Relaxed crystal structures

Sr3Ir4Sn4 (I-43m), relaxed in r2SCAN+rVV10:
{"group": "I-43m", "cell": {"a": 8.083}, "sites": [["Sr", "6b", 0, 0.5, 0.5], ["Ir", "8c", 0.1246, 0.1246, 0.1246], ["Sn", "8c", 0.307, 0.307, 0.307]]}

Ca3Ir4Ge4 (I-43m), relaxed in r2SCAN+rVV10:
{"group": "I-43m", "cell": {"a": 7.56}, "sites": [["Ca", "6b", 0, 0.5, 0.5], ["Ir", "8c", 0.1343, 0.1343, 0.1343], ["Ge", "8c", 0.3128, 0.3128, 0.3128]]}

K3Ir4Ge4 (I-43m), relaxed in r2SCAN+rVV10:
{"group": "I-43m", "cell": {"a": 7.681}, "sites": [["K", "6b", 0, 0.5, 0.5], ["Ir", "8c", 0.1317, 0.1317, 0.1317], ["Ge", "8c", 0.3138, 0.3138, 0.3138]]}

K3Ir4Sn4 (I-43m), relaxed in r2SCAN+rVV10:
{"group": "I-43m", "cell": {"a": 8.1}, "sites": [["K", "6b", 0, 0.5, 0.5], ["Ir", "8c", 0.1225, 0.1225, 0.1225], ["Sn", "8c", 0.3062, 0.3062, 0.3062]]}

Cs3Ir4Sn4 (I-43m), relaxed in r2SCAN+rVV10:
{"group": "I-43m", "cell": {"a": 8.311}, "sites": [["Cs", "6b", 0, 0.5, 0.5], ["Ir", "8c", 0.1214, 0.1214, 0.1214], ["Sn", "8c", 0.3072, 0.3072, 0.3072]]}

Ba3Ir4Ge4 (I-43m), relaxed in r2SCAN+rVV10:
{"group": "I-43m", "cell": {"a": 7.832}, "sites": [["Ba", "6b", 0, 0.5, 0.5], ["Ir", "8c", 0.1294, 0.1294, 0.1294], ["Ge", "8c", 0.3118, 0.3118, 0.3118]]}

Ba3Ir4Sb4 (I-43m), relaxed in r2SCAN+rVV10:
{"group": "I-43m", "cell": {"a": 8.228}, "sites": [["Ba", "6b", 0, 0.5, 0.5], ["Ir", "8c", 0.1312, 0.1312, 0.1312], ["Sb", "8c", 0.3133, 0.3133, 0.3133]]}

Ba3Ir4Sb4 (I-43m), relaxed in PBEsol:
{"group": "I-43m", "cell": {"a": 8.189}, "sites": [["Ba", "6b", 0, 0.5, 0.5], ["Ir", "8c", 0.1307, 0.1307, 0.1307], ["Sb", "8c", 0.3128, 0.3128, 0.3128]]}

K3Ir4As4 (I-43m), relaxed in r2SCAN+rVV10:
{"group": "I-43m", "cell": {"a": 7.66}, "sites": [["K", "6b", 0, 0.5, 0.5], ["Ir", "8c", 0.1324, 0.1324, 0.1324], ["As", "8c", 0.3137, 0.3137, 0.3137]]}

Ra3Ir4Sn4 (I-43m), relaxed in r2SCAN+rVV10:
{"group": "I-43m", "cell": {"a": 8.302}, "sites": [["Ra", "6b", 0, 0.5, 0.5], ["Ir", "8c", 0.1217, 0.1217, 0.1217], ["Sn", "8c", 0.3072, 0.3072, 0.3072]]}

Ba3Ir4Sn4 (I-43m), relaxed in r2SCAN+rVV10:
{"group": "I-43m", "cell": {"a": 8.21}, "sites": [["Ba", "6b", 0, 0.5, 0.5], ["Ir", "8c", 0.1221, 0.1221, 0.1221], ["Sn", "8c", 0.3065, 0.3065, 0.3065]]}
